Relaxed point defects in AgB3O5 (Pna21)

Each is one defect in a periodic cell, named by the atoms that it adds and removes. Nearby atoms may have rearranged, and its site needn't be the most stable one. Unless it was free, the lattice is the bulk crystal's, which may come from another functional.

One O vacancy (Ag12B36O59, charge +2), loosely relaxed in r2SCAN:
107
Lattice="0 -8.3162 -3.8739 -10.3509 0 0 0 8.3162 -7.7477" pbc="T T T"
O -3.765 1.214 -10.784
O -5.937 0.093 -10.75
O -8.241 -0.906 -10.473
B -4.856 0.851 -9.976
B -7.093 -0.306 -9.793
Ag -0.829 -0.705 -9.608
O -0.429 2.047 -9.58
O -5.486 2.052 -9.433
O -7.588 0.965 -9.189
O -2.418 3.264 -9.181
B -1.745 2.099 -9.086
B -6.782 2.029 -9.003
O -1.261 5.387 -8.913
O -1.425 -2.893 -8.817
O -6.552 -1.198 -8.837
O -4.415 -0.051 -8.808
O -2.134 0.938 -8.528
O -7.125 3.224 -8.366
B -0.324 -3.294 -8.033
B -5.47 -0.824 -8.025
B -5.489 7.479 -8.023
B -3.262 0.347 -7.842
B -0.544 5.201 -7.801
Ag -9.512 0.731 -7.709
Ag -4.394 3.431 -7.691
O -10 -2.118 -7.513
O -4.827 -2.027 -7.495
B -8.045 3.788 -7.528
O -9.898 6.101 -7.531
O -4.858 6.301 -7.458
O -7.927 -3.252 -7.346
O -2.756 -0.908 -7.257
O -2.728 7.366 -7.294
B -8.659 -2.125 -7.162
O -7.779 5.094 -7.158
B -3.496 -2.036 -7.119
O -9.111 3.085 -7.101
B -8.592 6.187 -7.061
B -3.539 6.297 -7.094
O -0.761 -4.227 -6.908
O -5.927 0.073 -6.872
O -3.81 1.248 -6.889
O -0.858 4.179 -6.886
O -3.063 -3.238 -6.634
O -8.217 -0.944 -6.644
O -3.141 5.095 -6.558
B -10.06 -5.018 -6.154
B -4.881 0.85 -6.073
B -10.13 3.395 -6.135
B -1.941 -3.824 -5.955
B -7.102 -0.352 -5.947
Ag -5.997 -3.41 -5.823
Ag -0.808 -0.714 -5.842
B -2.067 4.527 -5.825
O -0.396 2.17 -5.685
O -5.522 -6.298 -5.572
O -0.349 -6.194 -5.573
Ag -5.799 4.902 -5.578
O -5.533 2.028 -5.51
O -2.431 -5.086 -5.362
O -7.631 0.92 -5.39
O -2.468 3.254 -5.286
B -6.858 -6.279 -5.227
B -1.694 -6.216 -5.226
B -6.873 2.032 -5.211
B -1.707 2.128 -5.223
O -9.577 -4.09 -4.992
O -1.361 -2.926 -5.009
O -6.55 -1.233 -4.973
O -9.643 4.248 -5.003
O -4.411 -0.071 -4.946
O -7.367 3.25 -4.83
O -7.299 -5.078 -4.732
O -2.104 0.928 -4.712
B -0.256 -3.279 -4.251
B -5.458 -0.861 -4.17
Ag -9.534 -7.745 -4.073
B -8.414 -4.499 -4.052
B -8.436 3.821 -4.06
B -3.231 -7.995 -4.012
B -3.232 0.327 -4.02
Ag -4.383 -4.902 -3.91
Ag -9.519 0.727 -3.935
O -9.982 -2.133 -3.65
Ag -4.372 3.366 -3.73
O -4.796 -2.059 -3.645
O -2.719 -0.941 -3.459
O -7.938 -3.293 -3.36
B -8.649 -2.135 -3.265
B -3.464 -2.057 -3.288
O -9.007 -5.439 -3.1
O -0.756 -4.265 -3.065
O -8.992 2.921 -3.107
O -5.913 0.032 -3.006
O -3.775 1.19 -3.027
O -3.021 -3.24 -2.755
O -8.216 -0.944 -2.774
B -10.265 -5.31 -2.665
B -4.867 0.817 -2.224
B -1.936 -3.843 -2.068
Ag -0.825 -0.677 -2.104
B -7.097 -0.35 -2.082
Ag -5.911 -3.391 -1.968
O -7.61 0.922 -1.52
O -6.573 -1.224 -1.084
O -4.42 -0.077 -1.061
O -2.106 0.9 -0.839

One Ag vacancy (Ag11B36O60, charge -1), relaxed in r2SCAN:
107
Lattice="0 -8.3162 -3.8739 -10.3509 0 0 0 8.3162 -7.7477" pbc="T T T"
O -5.939 0.058 -10.757
O -3.809 1.225 -10.793
O -8.251 -0.926 -10.464
B -4.894 0.845 -9.986
B -10.046 3.272 -9.995
Ag -0.703 -0.664 -9.761
B -7.14 -0.343 -9.805
O -5.539 2.042 -9.451
O -0.359 2.11 -9.422
O -7.6 0.916 -9.184
O -2.435 3.23 -9.24
B -6.873 2.046 -9.074
B -1.688 2.107 -9.08
O -1.375 -2.908 -8.859
O -1.379 5.379 -8.865
O -6.547 -1.231 -8.842
O -4.425 -0.062 -8.818
O -9.6 4.219 -8.826
O -2.13 0.914 -8.576
O -7.293 3.247 -8.569
B -0.288 5.016 -8.057
B -0.3 -3.294 -8.042
B -5.471 -0.846 -8.037
B -5.481 7.47 -8.039
B -3.245 0.338 -7.88
B -8.426 3.84 -7.889
Ag -9.548 0.747 -7.766
Ag -4.374 3.435 -7.772
O -9.996 -2.107 -7.496
O -4.821 -2.034 -7.485
O -10.004 6.213 -7.533
O -4.819 6.28 -7.5
O -7.919 -3.226 -7.295
O -2.745 -0.916 -7.275
O -7.931 5.1 -7.311
O -2.742 7.399 -7.286
B -8.663 -2.104 -7.14
B -3.487 -2.041 -7.128
B -8.673 6.237 -7.147
B -3.484 6.278 -7.138
O -0.757 -4.21 -6.9
O -5.929 0.072 -6.881
O -3.801 1.237 -6.918
O -8.971 2.946 -6.913
O -0.754 4.106 -6.884
O -3.055 -3.241 -6.635
O -8.229 -0.911 -6.633
O -3.053 5.08 -6.641
B -10.066 -5.037 -6.122
B -4.88 0.854 -6.104
B -10.056 3.324 -6.108
B -1.926 -3.826 -5.946
B -7.106 -0.33 -5.939
B -1.926 4.511 -5.944
Ag -6.004 -3.442 -5.79
Ag -0.785 -0.73 -5.79
Ag -6.004 4.908 -5.84
O -0.373 -6.231 -5.653
O -5.542 -6.295 -5.566
O -5.53 2.044 -5.562
O -0.353 2.132 -5.562
O -2.418 -5.08 -5.347
O -7.608 0.929 -5.348
O -2.428 3.249 -5.348
B -6.89 -6.31 -5.208
B -1.674 -6.219 -5.222
B -6.866 2.054 -5.204
B -1.685 2.125 -5.199
O -9.616 -4.138 -4.952
O -1.371 -2.935 -4.982
O -6.546 -1.225 -4.983
O -4.417 -0.057 -4.952
O -9.599 4.24 -4.954
O -2.132 -7.4 -4.712
O -7.308 -5.105 -4.714
O -2.123 0.927 -4.704
O -7.298 3.255 -4.715
B -0.292 -3.339 -4.172
B -5.465 -0.846 -4.168
B -3.241 -7.977 -4.011
B -8.43 -4.544 -4.003
B -3.239 0.34 -4.004
B -8.424 3.833 -4.015
Ag -4.369 -4.903 -3.894
Ag -4.38 3.432 -3.868
Ag -9.547 0.732 -3.825
O -9.99 -2.148 -3.635
O -4.808 -2.042 -3.643
O -7.906 -3.254 -3.453
O -2.733 -0.918 -3.419
B -8.655 -2.139 -3.283
B -3.474 -2.044 -3.276
O -8.971 2.938 -3.062
O -8.961 -5.396 -3.028
O -0.757 -4.243 -3.018
O -5.922 0.049 -3.019
O -3.802 1.228 -3.042
O -3.047 -3.244 -2.782
O -8.222 -0.946 -2.781
B -4.887 0.839 -2.232
B -1.923 -3.829 -2.083
B -7.128 -0.34 -2.06
Ag -5.996 -3.422 -1.96
Ag -0.72 -0.709 -1.876
O -7.626 0.898 -1.504
O -6.555 -1.237 -1.104
O -4.426 -0.071 -1.075

One B vacancy (Ag12B35O60, charge -3), loosely relaxed in r2SCAN:
107
Lattice="0 -8.3162 -3.8739 -10.3509 0 0 0 8.3162 -7.7477" pbc="T T T"
O -5.959 0.061 -10.79
O -3.824 1.222 -10.809
O -8.258 -0.839 -10.527
B -5.011 0.976 -10.095
B -7.175 -0.263 -9.793
O -5.697 2.212 -9.837
Ag -0.766 -0.688 -9.667
O -0.427 1.686 -9.653
B -7.215 2.302 -9.574
O -7.585 0.961 -9.189
B -1.647 1.983 -9.181
O -2.311 3.188 -9.212
O -1.293 5.358 -8.863
O -1.392 -2.945 -8.828
O -6.619 -1.197 -8.846
O -4.566 0.069 -8.793
O -9.493 4.304 -8.702
O -2.269 0.924 -8.543
O -7.277 3.301 -8.515
B -5.546 -0.781 -8.055
B -0.183 4.99 -8.071
B -0.304 -3.319 -8.02
B -5.486 7.468 -8.022
B -3.354 0.402 -7.87
Ag -9.538 0.871 -7.869
Ag -4.372 3.344 -7.948
B -8.425 3.889 -7.859
O -10.017 -2.114 -7.492
O -4.861 -2.011 -7.546
O -4.825 6.276 -7.481
O -10.008 6.214 -7.405
O -2.841 -0.87 -7.257
O -2.749 7.384 -7.292
O -7.956 -3.229 -7.248
B -8.694 -2.101 -7.112
B -3.533 -2.012 -7.144
O -7.887 5.139 -7.133
B -8.67 6.245 -7.065
B -3.48 6.252 -7.141
O -0.745 -4.223 -6.861
O -3.889 1.281 -6.867
O -5.99 0.07 -6.834
O -8.942 2.946 -6.845
O -0.746 4.068 -6.841
O -3.069 -3.203 -6.642
O -8.272 -0.912 -6.591
O -3.043 5.058 -6.645
B -4.943 0.855 -6.063
B -10.051 3.303 -6.089
B -10.039 -5.04 -6.031
B -1.903 4.479 -5.954
B -1.913 -3.786 -5.941
Ag -5.898 -3.369 -5.901
Ag -0.781 -0.72 -5.88
B -7.149 -0.336 -5.902
Ag -5.959 4.869 -5.815
O -5.456 -6.303 -5.621
O -0.408 -6.246 -5.62
O -5.578 2.014 -5.463
O -0.344 2.104 -5.516
O -2.447 -5.054 -5.366
B -6.796 -6.236 -5.318
O -7.655 0.91 -5.276
O -2.43 3.214 -5.337
B -1.724 -6.197 -5.206
B -1.682 2.092 -5.201
B -6.917 2.038 -5.138
O -7.193 -4.965 -4.987
O -1.313 -2.889 -5.035
O -6.571 -1.241 -4.958
O -4.431 -0.097 -4.954
O -9.607 4.222 -4.906
O -9.579 -4.291 -4.803
O -2.17 -7.394 -4.722
O -2.126 0.878 -4.743
O -7.319 3.241 -4.639
B -5.47 -0.879 -4.164
B -0.328 -3.404 -4.079
B -3.257 -7.987 -3.999
B -3.226 0.281 -4.028
B -8.454 3.823 -3.966
B -8.15 -4.585 -3.937
Ag -4.334 3.404 -3.876
Ag -9.583 -7.342 -3.761
Ag -4.359 -4.834 -3.832
Ag -9.613 0.675 -3.809
O -9.956 -2.196 -3.594
O -4.82 -2.059 -3.633
O -7.824 -3.252 -3.432
O -2.729 -0.963 -3.434
B -8.637 -2.179 -3.245
B -3.488 -2.075 -3.223
O -0.923 -4.216 -3.13
O -3.762 1.173 -3.061
O -8.105 -5.613 -2.974
O -5.908 0.034 -3.018
O -8.998 2.907 -3.024
O -8.214 -0.95 -2.755
O -3.105 -3.223 -2.626
B -4.846 0.805 -2.246
B -1.818 -3.885 -2.102
B -7.106 -0.338 -2.069
Ag -5.983 -3.419 -1.84
Ag -0.757 -0.785 -1.81
O -7.57 0.962 -1.536
O -6.557 -1.222 -1.099
O -4.422 -0.094 -1.08

One B vacancy (Ag12B35O60, charge -2, atomic moments summing to 0.9 μB), loosely relaxed in r2SCAN:
107
Lattice="0 -8.3162 -3.8739 -10.3509 0 0 0 8.3162 -7.7477" pbc="T T T"
O -5.971 0.084 -10.786
O -3.825 1.24 -10.807
O -8.281 -0.816 -10.499
B -5.017 0.997 -10.099
B -7.174 -0.249 -9.778
O -0.479 1.66 -9.771
O -5.707 2.22 -9.815
Ag -0.83 -0.667 -9.599
B -7.227 2.32 -9.572
O -7.587 0.977 -9.161
B -1.701 1.986 -9.209
O -2.324 3.179 -9.189
O -1.315 5.363 -8.861
O -1.389 -2.915 -8.839
O -6.616 -1.186 -8.841
O -4.543 0.055 -8.794
O -9.511 4.343 -8.689
O -2.226 0.891 -8.568
O -7.288 3.329 -8.524
B -5.536 -0.783 -8.051
B -0.302 -3.309 -8.021
B -0.216 5.01 -8.049
B -5.493 7.47 -8.012
B -3.35 0.371 -7.876
Ag -4.45 3.343 -7.912
B -8.429 3.92 -7.857
Ag -9.482 0.895 -7.836
O -10.013 -2.092 -7.508
O -4.854 -2.013 -7.542
O -4.833 6.282 -7.466
O -10.039 6.25 -7.382
O -7.962 -3.226 -7.251
O -2.821 -0.884 -7.277
O -2.755 7.391 -7.265
B -8.686 -2.092 -7.121
B -3.527 -2.024 -7.144
O -7.908 5.168 -7.131
B -3.49 6.256 -7.127
B -8.693 6.268 -7.05
O -0.734 -4.209 -6.858
O -3.854 1.271 -6.884
O -8.949 2.96 -6.859
O -5.97 0.076 -6.839
O -0.755 4.078 -6.84
O -3.061 -3.206 -6.632
O -8.262 -0.905 -6.596
O -3.055 5.055 -6.64
B -4.918 0.858 -6.069
B -10.054 3.312 -6.089
B -10.031 -5.047 -6.037
B -1.914 4.483 -5.951
B -1.911 -3.799 -5.935
Ag -5.912 -3.37 -5.907
B -7.131 -0.332 -5.907
Ag -0.79 -0.768 -5.813
Ag -5.979 4.886 -5.806
O -5.453 -6.308 -5.627
O -0.403 -6.255 -5.63
O -5.559 2.025 -5.484
O -0.342 2.102 -5.538
O -2.442 -5.071 -5.376
B -6.792 -6.24 -5.325
O -7.637 0.918 -5.293
O -2.418 3.225 -5.316
B -1.721 -6.213 -5.214
B -6.898 2.047 -5.152
B -1.677 2.095 -5.198
O -7.19 -4.975 -4.979
O -1.317 -2.922 -5
O -6.561 -1.238 -4.963
O -4.42 -0.094 -4.958
O -9.614 4.226 -4.909
O -9.576 -4.308 -4.791
O -2.159 -7.404 -4.707
O -2.115 0.877 -4.742
O -7.313 3.246 -4.651
B -5.461 -0.88 -4.167
B -0.318 -3.437 -4.063
B -3.264 -7.984 -3.994
B -3.219 0.278 -4.029
B -8.448 3.824 -3.973
Ag -4.381 -4.836 -3.869
B -8.159 -4.595 -3.946
Ag -4.34 3.4 -3.857
Ag -9.513 -7.381 -3.83
Ag -9.576 0.685 -3.819
O -9.958 -2.235 -3.556
O -4.808 -2.064 -3.641
O -7.815 -3.268 -3.44
O -2.721 -0.973 -3.441
B -8.629 -2.2 -3.237
B -3.478 -2.087 -3.234
O -0.924 -4.264 -3.11
O -3.749 1.164 -3.055
O -8.128 -5.625 -2.98
O -5.899 0.025 -3.016
O -8.99 2.908 -3.029
O -8.213 -0.965 -2.76
O -3.098 -3.243 -2.643
B -4.838 0.799 -2.247
B -1.834 -3.879 -2.094
B -7.103 -0.348 -2.076
Ag -5.969 -3.403 -1.876
Ag -0.765 -0.794 -1.856
O -7.566 0.959 -1.555
O -6.564 -1.22 -1.089
O -4.423 -0.093 -1.068

One interstitial O atom (Ag12B36O61, charge -2), loosely relaxed in r2SCAN:
109
Lattice="0 -8.3162 -3.8739 -10.3509 0 0 0 8.3162 -7.7477" pbc="T T T"
O -5.912 0.068 -10.769
O -3.797 1.236 -10.779
O -8.206 -0.932 -10.543
B -4.879 0.858 -9.971
B -10.216 3.264 -9.921
B -7.098 -0.35 -9.833
Ag -0.76 -0.725 -9.63
O -5.538 2.045 -9.436
O -7.597 0.911 -9.275
O -0.405 2.078 -9.217
B -6.878 2.037 -9.088
O -2.543 3.194 -9.02
O -6.515 -1.234 -8.887
B -1.756 2.091 -8.925
O -1.429 -2.94 -8.838
O -4.428 -0.061 -8.805
O -9.64 4.212 -8.774
O -1.429 5.359 -8.79
O -7.338 3.21 -8.564
O -2.173 0.856 -8.532
B -0.276 -3.227 -8.085
B -5.477 -0.842 -8.034
B -0.326 4.996 -8.011
B -5.446 7.453 -8.021
B -8.473 3.803 -7.866
B -3.281 0.327 -7.836
Ag -9.5 0.735 -7.81
O -10.005 -2.003 -7.742
Ag -4.468 3.454 -7.676
O -4.849 -2.04 -7.469
O -10.013 6.189 -7.466
O -4.801 6.279 -7.469
O -7.936 5.062 -7.286
O -2.73 7.404 -7.265
O -2.8 -0.918 -7.215
O -8.049 -3.23 -7.149
B -3.521 -2.053 -7.084
B -8.675 6.187 -7.126
B -3.468 6.274 -7.114
O -0.711 -4.171 -6.868
O -8.104 -0.8 -6.906
O -5.909 0.111 -6.894
O -3.807 1.247 -6.881
O -8.997 2.923 -6.873
B -8.864 -2.039 -6.819
O -0.779 4.082 -6.839
O -3.059 -3.238 -6.596
O -3.07 5.075 -6.61
B -10.047 -5.029 -6.103
B -4.899 0.873 -6.09
B -10.074 3.309 -6.053
B -7.144 -0.293 -6.016
B -1.861 -3.751 -5.918
Ag -0.832 -0.51 -5.931
B -1.956 4.484 -5.916
Ag -6.179 -3.438 -5.775
Ag -6.025 4.908 -5.765
O -0.374 -6.232 -5.616
O -5.58 -6.322 -5.52
O -9.424 -1.94 -5.475
O -5.542 2.068 -5.538
O -0.395 2.133 -5.496
O -7.622 0.967 -5.357
O -2.382 -5.03 -5.315
O -2.483 3.236 -5.316
B -1.678 -6.178 -5.185
B -6.883 2.086 -5.174
B -6.91 -6.345 -5.13
B -1.726 2.129 -5.141
O -1.305 -2.822 -5.023
O -6.6 -1.193 -5.018
O -9.601 -4.198 -4.919
O -4.459 -0.05 -4.93
O -9.605 4.227 -4.942
O -2.133 -7.382 -4.698
B -10.26 -2.816 -4.705
O -7.354 -5.195 -4.574
O -2.172 0.935 -4.642
O -7.288 3.287 -4.645
B -5.515 -0.859 -4.196
B -3.232 -7.972 -3.988
B -3.291 0.332 -3.973
Ag -9.619 -7.601 -3.86
Ag -4.36 -4.879 -3.947
B -8.518 -4.583 -3.929
Ag -9.522 0.637 -3.861
B -8.442 3.869 -3.937
Ag -4.407 3.458 -3.785
O -4.861 -2.071 -3.681
O -2.816 -0.934 -3.377
O -7.94 -3.337 -3.348
O -10.039 -2.286 -3.341
B -3.532 -2.085 -3.249
B -8.689 -2.219 -3.124
O -8.989 2.873 -3.06
O -9.105 -5.46 -2.971
O -5.952 0.025 -2.988
O -3.849 1.233 -3.013
O -0.944 -4.44 -2.839
O -3.122 -3.27 -2.703
O -8.213 -1.013 -2.691
B -4.916 0.823 -2.205
B -1.958 -3.912 -2.001
Ag -5.977 -3.467 -1.953
Ag -0.85 -0.789 -1.967
B -7.109 -0.404 -2.031
O -7.633 0.839 -1.433
O -6.514 -1.279 -1.078
O -4.414 -0.079 -1.061

One interstitial O atom (Ag12B36O61, charge -1, atomic moments summing to 0.9 μB), loosely relaxed in r2SCAN:
109
Lattice="0 -8.3162 -3.8739 -10.3509 0 0 0 8.3162 -7.7477" pbc="T T T"
O -5.916 0.065 -10.758
O -3.792 1.228 -10.771
O -8.212 -0.933 -10.526
B -4.876 0.852 -9.965
B -10.179 3.267 -9.901
B -7.098 -0.355 -9.824
Ag -0.784 -0.729 -9.668
O -5.538 2.038 -9.429
O -7.604 0.913 -9.255
O -0.375 2.072 -9.189
B -6.874 2.04 -9.077
O -2.532 3.185 -9.023
O -6.52 -1.236 -8.87
B -1.742 2.087 -8.911
O -1.444 -2.946 -8.85
O -4.423 -0.066 -8.794
O -9.628 4.214 -8.779
O -1.424 5.356 -8.801
O -7.329 3.216 -8.557
O -2.156 0.858 -8.506
B -0.292 -3.228 -8.106
B -5.477 -0.842 -8.025
B -0.323 4.995 -8.012
B -5.451 7.456 -8.02
B -8.46 3.807 -7.86
O -10.018 -1.988 -7.772
B -3.282 0.329 -7.824
Ag -9.482 0.731 -7.827
Ag -4.462 3.443 -7.683
O -10.014 6.187 -7.468
O -4.806 6.28 -7.47
O -4.847 -2.033 -7.45
O -7.936 5.06 -7.271
O -2.729 7.395 -7.277
O -8.067 -3.202 -7.156
O -2.791 -0.913 -7.192
B -3.52 -2.047 -7.069
B -8.676 6.186 -7.118
B -3.471 6.267 -7.123
O -0.709 -4.148 -6.863
B -8.879 -2.03 -6.863
O -8.147 -0.766 -6.903
O -5.929 0.119 -6.892
O -3.818 1.25 -6.878
O -8.995 2.911 -6.882
O -0.779 4.074 -6.85
O -3.056 -3.234 -6.587
O -3.074 5.063 -6.627
B -10.048 -5.015 -6.104
B -4.91 0.878 -6.085
B -10.078 3.299 -6.066
B -7.15 -0.267 -6.007
B -1.873 -3.762 -5.921
Ag -0.828 -0.595 -5.876
B -1.965 4.472 -5.928
Ag -6.155 -3.433 -5.787
Ag -6 4.912 -5.78
O -0.367 -6.218 -5.614
O -5.57 -6.314 -5.533
O -9.485 -1.926 -5.507
O -5.55 2.073 -5.531
O -0.392 2.114 -5.516
O -7.639 0.984 -5.356
O -2.38 -5.027 -5.312
O -2.479 3.22 -5.324
B -1.675 -6.177 -5.183
B -6.89 2.103 -5.174
B -1.727 2.108 -5.163
B -6.899 -6.333 -5.14
O -1.315 -2.832 -4.994
O -6.625 -1.185 -5.021
O -9.59 -4.179 -4.915
O -4.47 -0.056 -4.936
O -9.615 4.226 -4.949
O -2.128 -7.382 -4.7
B -10.267 -2.845 -4.68
O -2.173 0.904 -4.679
O -7.294 3.308 -4.651
O -7.343 -5.178 -4.585
B -5.526 -0.863 -4.199
B -3.233 -7.975 -3.99
B -3.296 0.317 -3.987
B -8.448 3.882 -3.953
Ag -9.598 -7.601 -3.877
Ag -4.375 -4.891 -3.937
B -8.491 -4.577 -3.919
Ag -9.512 0.679 -3.817
Ag -4.398 3.454 -3.794
O -4.869 -2.078 -3.689
O -2.816 -0.952 -3.395
O -7.927 -3.324 -3.342
O -10.03 -2.289 -3.344
B -3.54 -2.098 -3.257
B -8.678 -2.214 -3.109
O -8.984 2.9 -3.056
O -9.084 -5.457 -2.969
O -5.953 0.022 -2.991
O -3.838 1.221 -3.024
O -0.931 -4.467 -2.831
O -3.118 -3.284 -2.71
O -8.221 -1.002 -2.686
B -4.91 0.822 -2.212
B -1.964 -3.919 -1.995
Ag -0.863 -0.794 -1.969
B -7.107 -0.394 -2.028
Ag -5.959 -3.463 -1.936
O -7.63 0.854 -1.439
O -6.523 -1.272 -1.074
O -4.415 -0.075 -1.06

One interstitial Ag atom (Ag13B36O60, charge +1), loosely relaxed in r2SCAN:
109
Lattice="0 -8.3162 -3.8739 -10.3509 0 0 0 8.3162 -7.7477" pbc="T T T"
O -3.832 1.259 -10.777
O -5.939 0.052 -10.735
O -8.211 -0.957 -10.477
B -4.892 0.805 -9.975
B -9.986 3.314 -10.003
B -7.116 -0.357 -9.788
Ag -0.814 -0.718 -9.727
Ag -4.386 3.62 -9.724
O -0.281 2.094 -9.503
O -5.593 1.952 -9.387
O -7.661 0.879 -9.2
O -2.252 3.303 -9.165
B -1.593 2.124 -9.074
B -6.923 1.991 -9.023
O -1.378 -2.908 -8.878
O -1.284 5.464 -8.875
O -6.535 -1.22 -8.816
O -4.398 -0.07 -8.82
O -9.566 4.208 -8.809
O -2.096 0.957 -8.577
O -7.317 3.176 -8.497
B -0.299 -3.293 -8.073
B -5.442 -0.837 -8.026
B -0.256 5.023 -8.033
B -5.487 7.495 -8.035
B -3.212 0.345 -7.886
B -8.439 3.773 -7.833
Ag -9.589 0.699 -7.718
O -10.016 -2.1 -7.53
O -4.781 -2.023 -7.498
O -9.967 6.186 -7.464
O -4.836 6.292 -7.524
O -7.958 -3.233 -7.385
O -2.696 -0.914 -7.317
O -2.764 7.433 -7.297
B -8.688 -2.106 -7.178
B -3.442 -2.034 -7.161
O -7.918 5.033 -7.24
B -3.504 6.307 -7.166
Ag -4.421 3.405 -7.082
B -8.647 6.171 -7.095
O -0.742 -4.218 -6.922
O -5.919 0.046 -6.873
O -3.79 1.191 -6.891
O -9.017 2.885 -6.899
O -0.763 4.099 -6.903
O -3.018 -3.238 -6.679
O -3.029 5.119 -6.681
O -8.226 -0.946 -6.636
B -10.051 -5.015 -6.141
B -4.871 0.78 -6.077
B -10.092 3.3 -6.108
B -1.886 -3.808 -5.995
Ag -6.161 -3.309 -6.028
B -1.921 4.527 -5.971
B -7.112 -0.363 -5.935
Ag -0.815 -0.711 -5.793
Ag -6.086 4.976 -5.663
O -5.586 -6.293 -5.643
O -0.338 -6.21 -5.591
O -0.397 2.129 -5.557
O -5.53 1.978 -5.529
O -2.377 -5.067 -5.397
O -7.618 0.89 -5.355
O -2.455 3.269 -5.368
B -6.913 -6.247 -5.275
B -1.665 -6.205 -5.217
B -6.878 2.01 -5.203
B -1.725 2.133 -5.199
O -9.602 -4.093 -4.996
O -1.374 -2.923 -5.01
O -6.546 -1.254 -4.975
O -9.617 4.224 -4.982
O -4.411 -0.11 -4.941
O -7.304 -5.034 -4.793
O -2.137 -7.366 -4.694
O -2.151 0.94 -4.696
O -7.322 3.215 -4.744
Ag -4.403 -4.679 -4.578
B -0.276 -3.286 -4.22
B -5.459 -0.897 -4.161
B -8.415 -4.467 -4.079
B -8.453 3.806 -4.063
B -3.263 -7.938 -4.002
B -3.247 0.338 -3.995
Ag -9.584 0.744 -3.907
Ag -4.398 3.444 -3.857
Ag -9.517 -7.59 -3.85
O -10.004 -2.073 -3.714
O -4.787 -2.08 -3.621
O -7.935 -3.186 -3.537
B -8.679 -2.067 -3.353
O -2.728 -0.905 -3.395
B -3.459 -2.034 -3.256
O -8.902 -5.35 -3.07
O -8.979 2.925 -3.083
O -0.681 -4.187 -3.025
O -5.932 0.027 -3.019
O -3.82 1.229 -3.048
O -8.248 -0.904 -2.791
O -2.964 -3.217 -2.748
B -4.903 0.83 -2.25
B -1.787 -3.766 -2.076
B -7.139 -0.305 -2.094
Ag -0.774 -0.68 -1.924
Ag -6.488 -3.234 -1.77
O -7.663 0.954 -1.537
O -6.607 -1.149 -1.072
O -4.45 -0.032 -1.069

One interstitial Ag atom (Ag13B36O60, charge +2, atomic moments summing to 1 μB), relaxed in r2SCAN:
109
Lattice="0 -8.3162 -3.8739 -10.3509 0 0 0 8.3162 -7.7477" pbc="T T T"
O -3.819 1.254 -10.778
O -5.934 0.054 -10.739
O -8.216 -0.937 -10.492
B -4.878 0.797 -9.978
B -9.989 3.315 -9.992
B -7.11 -0.357 -9.798
Ag -4.394 3.618 -9.8
Ag -0.826 -0.739 -9.74
O -0.282 2.096 -9.48
O -5.577 1.962 -9.391
O -7.642 0.888 -9.198
O -2.274 3.284 -9.169
B -1.6 2.109 -9.069
B -6.911 2.003 -9.031
O -1.387 -2.917 -8.87
O -1.301 5.451 -8.867
O -6.541 -1.225 -8.825
O -4.405 -0.079 -8.821
O -9.57 4.217 -8.803
O -2.093 0.932 -8.582
O -7.313 3.194 -8.513
B -0.306 -3.298 -8.064
B -5.452 -0.844 -8.024
B -0.267 5.02 -8.022
B -5.476 7.497 -8.04
B -3.216 0.329 -7.888
B -8.447 3.783 -7.833
Ag -9.557 0.708 -7.744
O -10.028 -2.096 -7.523
O -4.797 -2.036 -7.488
O -9.98 6.189 -7.451
O -4.835 6.287 -7.536
O -7.965 -3.215 -7.387
O -2.708 -0.932 -7.315
O -2.764 7.425 -7.297
B -8.699 -2.091 -7.178
B -3.455 -2.051 -7.152
O -7.92 5.049 -7.247
B -3.503 6.298 -7.167
Ag -4.392 3.395 -7.109
B -8.656 6.184 -7.094
O -0.735 -4.22 -6.909
O -5.924 0.046 -6.875
O -3.789 1.182 -6.896
O -9.007 2.893 -6.898
O -0.763 4.094 -6.898
O -3.026 -3.253 -6.664
O -3.034 5.11 -6.676
O -8.241 -0.924 -6.642
B -10.036 -5.01 -6.127
B -4.873 0.78 -6.08
B -10.087 3.299 -6.103
B -1.878 -3.814 -5.984
Ag -6.196 -3.304 -6.034
B -1.924 4.517 -5.965
B -7.119 -0.349 -5.938
Ag -0.833 -0.716 -5.823
Ag -6.082 4.971 -5.686
O -5.575 -6.282 -5.635
O -0.316 -6.21 -5.573
O -0.388 2.121 -5.558
O -5.526 1.984 -5.534
O -2.359 -5.075 -5.38
O -7.619 0.905 -5.357
O -2.451 3.254 -5.368
B -6.9 -6.233 -5.259
B -1.646 -6.213 -5.207
B -6.874 2.023 -5.204
B -1.718 2.118 -5.202
O -9.592 -4.081 -4.98
O -1.371 -2.921 -5.001
O -6.561 -1.246 -4.976
O -9.619 4.223 -4.975
O -4.418 -0.113 -4.942
O -7.29 -5.017 -4.775
O -2.117 -7.384 -4.698
Ag -4.403 -4.625 -4.675
O -2.143 0.919 -4.705
O -7.312 3.23 -4.741
B -0.276 -3.282 -4.206
B -5.471 -0.893 -4.163
B -8.411 -4.458 -4.058
B -8.45 3.812 -4.062
B -3.252 -7.945 -4.006
B -3.249 0.331 -4.001
Ag -9.501 -7.587 -3.87
Ag -9.572 0.758 -3.92
Ag -4.386 3.433 -3.886
O -10.007 -2.068 -3.689
O -4.81 -2.085 -3.617
O -7.933 -3.177 -3.496
O -2.744 -0.917 -3.392
B -8.68 -2.055 -3.331
B -3.481 -2.038 -3.253
O -8.904 -5.349 -3.06
O -3.812 1.23 -3.053
O -8.964 2.934 -3.072
O -0.688 -4.192 -3.015
O -5.935 0.042 -3.021
O -8.253 -0.881 -2.786
O -2.987 -3.23 -2.742
B -4.896 0.837 -2.251
B -1.798 -3.779 -2.071
B -7.134 -0.291 -2.098
Ag -0.794 -0.702 -1.955
Ag -6.501 -3.251 -1.71
O -7.646 0.963 -1.513
O -6.593 -1.154 -1.089
O -4.443 -0.031 -1.073
